Relaxed structures: P42/nmc ZrO2(001) on Pnma TcP3(100)

6 cells of ZrO2(001) on 5 of TcP3(100), with [110] along [001]; the film is strained by +1.8% and +0.9% in the plane and −0.3% along its normal. The learned potential PET-MAD placed the film on the substrate, for up to three pairs of terminations. DFT then relaxed up to 6 Å on each side of the interface, with the rest of the substrate held and the rest of the film rigid, and the same atoms of each slab alone.

The interface (84 O, 90 P, 30 Tc and 42 Zr atoms), relaxed in r2SCAN+rVV10:
246
Lattice="0 5.1293 0 -15.5276 0 0 0 0 53.76" pbc="T T F"
P -13.211 2.448 6.716
P -10.106 2.448 6.716
P -7 2.448 6.716
P -3.894 2.448 6.716
P -0.789 2.448 6.716
Tc -14.761 0.881 7.618
Tc -11.655 0.881 7.618
Tc -8.55 0.881 7.618
Tc -5.444 0.881 7.618
Tc -2.339 0.881 7.618
P -13.208 4.252 7.933
P -10.103 4.252 7.933
P -6.997 4.252 7.933
P -3.892 4.252 7.933
P -0.786 4.252 7.933
P -14.753 1.855 9.605
P -11.647 1.855 9.605
P -8.542 1.855 9.605
P -5.436 1.855 9.605
P -2.331 1.855 9.605
P -13.201 3.37 9.977
P -10.096 3.37 9.977
P -6.99 3.37 9.977
P -3.885 3.37 9.977
P -0.779 3.37 9.977
P -14.751 0.92 11.605
P -11.646 0.92 11.605
P -8.54 0.92 11.605
P -5.435 0.92 11.605
P -2.329 0.92 11.605
Tc -13.199 4.364 12.095
Tc -10.093 4.364 12.095
Tc -6.987 4.364 12.095
Tc -3.882 4.364 12.095
Tc -0.776 4.364 12.095
P -14.751 2.677 12.961
P -11.646 2.677 12.961
P -8.54 2.677 12.961
P -5.435 2.677 12.961
P -2.329 2.677 12.961
P -13.199 0.113 14.291
P -10.093 0.113 14.291
P -6.987 0.113 14.291
P -3.882 0.113 14.291
P -0.776 0.113 14.291
Tc -14.751 1.799 15.156
Tc -11.646 1.799 15.156
Tc -8.54 1.799 15.156
Tc -5.435 1.799 15.156
Tc -2.329 1.799 15.156
P -13.199 3.485 15.646
P -10.093 3.485 15.646
P -6.987 3.485 15.646
P -3.882 3.485 15.646
P -0.776 3.485 15.646
P -14.751 0.754 17.269
P -11.646 0.754 17.269
P -8.54 0.754 17.269
P -5.435 0.754 17.269
P -2.329 0.754 17.269
P -13.199 4.376 17.653
P -10.093 4.376 17.653
P -6.987 4.376 17.653
P -3.882 4.376 17.653
P -0.776 4.376 17.653
P -14.751 1.644 19.277
P -11.646 1.644 19.277
P -8.54 1.644 19.277
P -5.435 1.644 19.277
P -2.329 1.644 19.277
Tc -13.199 3.33 19.767
Tc -10.093 3.33 19.767
Tc -6.987 3.33 19.767
Tc -3.882 3.33 19.767
Tc -0.776 3.33 19.767
P -14.751 5.017 20.632
P -11.646 5.017 20.632
P -8.54 5.017 20.632
P -5.435 5.017 20.632
P -2.329 5.017 20.632
P -13.199 2.452 21.962
P -10.093 2.452 21.962
P -6.987 2.452 21.962
P -3.882 2.452 21.962
P -0.776 2.452 21.962
Tc -14.751 0.766 22.828
Tc -11.646 0.766 22.828
Tc -8.54 0.766 22.828
Tc -5.435 0.766 22.828
Tc -2.329 0.766 22.828
P -13.193 4.204 23.301
P -10.096 4.222 23.328
P -6.995 4.209 23.291
P -3.875 4.212 23.348
P -0.781 4.207 23.363
P -14.714 1.792 24.912
P -11.619 1.808 24.916
P -8.561 1.834 24.898
P -5.469 1.828 24.901
P -2.329 1.759 25.03
P -13.154 3.316 25.297
P -10.093 3.337 25.348
P -7.012 3.349 25.282
P -3.915 3.305 25.393
P -0.726 3.265 25.415
P -14.603 0.791 26.861
P -11.623 0.924 26.946
P -8.57 0.883 26.882
P -5.574 0.946 26.893
P -2.37 0.752 27.023
Tc -13.062 4.288 27.345
Tc -7.099 4.361 27.329
Tc -0.484 4.211 27.537
Tc -10.093 4.306 27.473
Tc -4.209 4.317 27.48
P -2.383 2.868 27.998
P -14.459 2.574 28.064
P -8.451 2.703 28.061
P -5.689 2.644 28.215
P -11.62 2.672 28.251
O -10.505 5.117 29.505
O -4.803 5.076 29.538
O -14.109 1.985 29.555
O -8.341 2.087 29.561
O -2.611 2.312 29.562
O -0.545 5.022 29.56
Zr -6.594 0.756 30.186
Zr -12.034 1.031 30.349
Zr -4.231 3.421 30.5
Zr -9.508 3.68 30.51
Zr -14.749 3.816 30.524
Zr -1.655 0.954 30.798
O -8.032 4.882 31.286
O -5.628 2.183 31.409
O -10.86 2.381 31.408
O -13.365 5.035 31.428
O -2.841 4.598 31.493
O -0.478 2.453 31.552
O -13.411 2.517 31.984
O -5.534 4.732 31.966
O -10.75 4.922 32.027
O -3.064 2.126 32.096
O -8.37 2.473 32.102
O -0.372 4.963 32.164
Zr -14.598 1.232 33.013
Zr -9.568 1.173 33.048
Zr -12.112 3.722 33.027
Zr -7.008 3.658 32.995
Zr -4.506 1.032 33.067
Zr -1.806 3.6 33.141
O -8.295 4.939 33.998
O -0.515 2.21 34.106
O -10.873 2.398 34.057
O -5.724 2.352 34.058
O -3.168 4.93 34.064
O -13.462 4.965 34.058
O -13.445 2.391 34.593
O -3.092 2.404 34.638
O -10.889 4.944 34.627
O -5.741 4.916 34.598
O -8.307 2.352 34.65
O -0.677 4.73 34.689
Zr -12.192 1.069 35.641
Zr -7.016 1.069 35.641
Zr -1.84 1.069 35.641
Zr -14.78 3.633 35.641
Zr -9.604 3.633 35.641
Zr -4.428 3.633 35.641
O -10.895 2.348 36.665
O -5.719 2.348 36.665
O -0.543 2.348 36.665
O -13.482 4.913 36.665
O -8.307 4.913 36.665
O -3.131 4.913 36.665
O -13.482 2.349 37.209
O -8.307 2.349 37.209
O -3.131 2.349 37.209
O -10.895 4.913 37.209
O -5.719 4.913 37.209
O -0.543 4.913 37.209
Zr -14.779 1.066 38.234
Zr -9.603 1.066 38.234
Zr -4.427 1.066 38.234
Zr -12.191 3.631 38.234
Zr -7.015 3.631 38.234
Zr -1.839 3.631 38.234
O -10.894 2.351 39.258
O -5.719 2.351 39.258
O -0.543 2.351 39.258
O -13.482 4.916 39.258
O -8.307 4.916 39.258
O -3.131 4.916 39.258
O -13.484 2.35 39.801
O -8.308 2.35 39.801
O -3.132 2.35 39.801
O -10.896 4.915 39.801
O -5.72 4.915 39.801
O -0.544 4.915 39.801
Zr -12.192 1.069 40.825
Zr -7.016 1.069 40.825
Zr -1.84 1.069 40.825
Zr -14.78 3.633 40.825
Zr -9.604 3.633 40.825
Zr -4.428 3.633 40.825
O -10.891 2.346 41.814
O -5.715 2.346 41.814
O -0.539 2.346 41.814
O -13.479 4.91 41.814
O -8.303 4.91 41.814
O -3.127 4.91 41.814
O -13.48 2.35 42.447
O -8.304 2.35 42.447
O -3.128 2.35 42.447
O -10.892 4.914 42.447
O -5.716 4.914 42.447
O -0.54 4.914 42.447
Zr -14.786 1.075 43.433
Zr -9.61 1.075 43.433
Zr -4.435 1.075 43.433
Zr -12.198 3.64 43.433
Zr -7.023 3.64 43.433
Zr -1.847 3.64 43.433
O -10.881 2.378 44.383
O -5.705 2.378 44.383
O -0.53 2.378 44.383
O -13.469 4.942 44.383
O -8.293 4.942 44.383
O -3.118 4.942 44.383
O -13.463 2.384 45.146
O -8.287 2.384 45.146
O -3.111 2.384 45.146
O -10.875 4.949 45.146
O -5.699 4.949 45.146
O -0.524 4.949 45.146
Zr -12.174 1.098 46.057
Zr -6.998 1.098 46.057
Zr -1.822 1.098 46.057
Zr -14.762 3.663 46.057
Zr -9.586 3.663 46.057
Zr -4.41 3.663 46.057
O -10.882 2.384 46.984
O -5.706 2.384 46.984
O -0.53 2.384 46.984
O -13.47 4.948 46.984
O -8.294 4.948 46.984
O -3.118 4.948 46.984

The strained slab of P42/nmc ZrO2(001) alone (84 O and 42 Zr atoms), relaxed in r2SCAN+rVV10:
126
Lattice="0 5.1293 0 -15.5276 0 0 0 0 30.72" pbc="T T F"
O -13.186 1.934 6.59
O -8.009 1.934 6.589
O -2.835 1.932 6.589
O -10.598 4.498 6.589
O -5.421 4.498 6.589
O -0.246 4.499 6.589
Zr -11.852 0.605 7.484
Zr -6.676 0.605 7.484
Zr -1.501 0.605 7.484
Zr -14.441 3.17 7.485
Zr -9.264 3.169 7.484
Zr -4.089 3.169 7.485
O -10.724 2.05 8.366
O -5.548 2.05 8.367
O -0.373 2.051 8.367
O -13.311 4.615 8.366
O -8.135 4.615 8.366
O -2.958 4.614 8.366
O -13.518 2.24 9.276
O -8.342 2.24 9.276
O -3.165 2.238 9.276
O -10.929 4.804 9.275
O -5.752 4.803 9.275
O -0.576 4.804 9.275
Zr -15.01 1.158 10.211
Zr -9.834 1.158 10.211
Zr -4.658 1.157 10.212
Zr -12.422 3.723 10.21
Zr -7.246 3.723 10.21
Zr -2.07 3.722 10.209
O -11.116 2.416 11.173
O -5.941 2.416 11.174
O -0.764 2.416 11.174
O -13.703 4.982 11.174
O -8.527 4.981 11.173
O -3.352 4.979 11.173
O -13.732 2.42 11.813
O -8.557 2.419 11.812
O -3.382 2.417 11.812
O -11.144 4.984 11.812
O -5.968 4.985 11.812
O -0.792 4.984 11.812
Zr -12.475 1.104 12.803
Zr -7.299 1.104 12.803
Zr -2.123 1.104 12.803
Zr -15.063 3.668 12.803
Zr -9.887 3.668 12.803
Zr -4.711 3.668 12.803
O -11.178 2.383 13.827
O -6.002 2.383 13.827
O -0.826 2.383 13.827
O -13.766 4.948 13.827
O -8.59 4.948 13.827
O -3.414 4.948 13.827
O -13.766 2.384 14.371
O -8.59 2.384 14.371
O -3.414 2.384 14.371
O -11.178 4.948 14.371
O -6.002 4.948 14.371
O -0.826 4.948 14.371
Zr -15.062 1.101 15.396
Zr -9.886 1.101 15.396
Zr -4.711 1.101 15.396
Zr -12.475 3.666 15.396
Zr -7.299 3.666 15.396
Zr -2.123 3.666 15.396
O -11.178 2.386 16.421
O -6.002 2.386 16.421
O -0.826 2.386 16.421
O -13.766 4.951 16.421
O -8.59 4.951 16.421
O -3.414 4.951 16.421
O -13.767 2.385 16.963
O -8.591 2.385 16.963
O -3.415 2.385 16.963
O -11.179 4.95 16.963
O -6.003 4.95 16.963
O -0.828 4.95 16.963
Zr -12.475 1.104 17.988
Zr -7.299 1.104 17.988
Zr -2.123 1.104 17.988
Zr -15.063 3.668 17.988
Zr -9.887 3.668 17.988
Zr -4.711 3.668 17.988
O -11.174 2.381 18.976
O -5.998 2.381 18.976
O -0.822 2.381 18.976
O -13.762 4.945 18.976
O -8.586 4.945 18.976
O -3.41 4.945 18.976
O -13.763 2.385 19.609
O -8.588 2.385 19.609
O -3.412 2.385 19.609
O -11.175 4.95 19.609
O -6 4.95 19.609
O -0.824 4.95 19.609
Zr -15.07 1.111 20.595
Zr -9.894 1.111 20.595
Zr -4.718 1.111 20.595
Zr -12.482 3.675 20.595
Zr -7.306 3.675 20.595
Zr -2.13 3.675 20.595
O -11.165 2.413 21.545
O -5.989 2.413 21.545
O -0.813 2.413 21.545
O -13.752 4.977 21.545
O -8.577 4.977 21.545
O -3.401 4.977 21.545
O -13.747 2.419 22.308
O -8.571 2.419 22.308
O -3.395 2.419 22.308
O -11.159 4.984 22.308
O -5.983 4.984 22.308
O -0.807 4.984 22.308
Zr -12.457 1.133 23.219
Zr -7.281 1.133 23.219
Zr -2.105 1.133 23.219
Zr -15.045 3.698 23.219
Zr -9.869 3.698 23.219
Zr -4.693 3.698 23.219
O -11.165 2.419 24.146
O -5.989 2.419 24.146
O -0.814 2.419 24.146
O -13.753 4.984 24.146
O -8.577 4.984 24.146
O -3.402 4.984 24.146
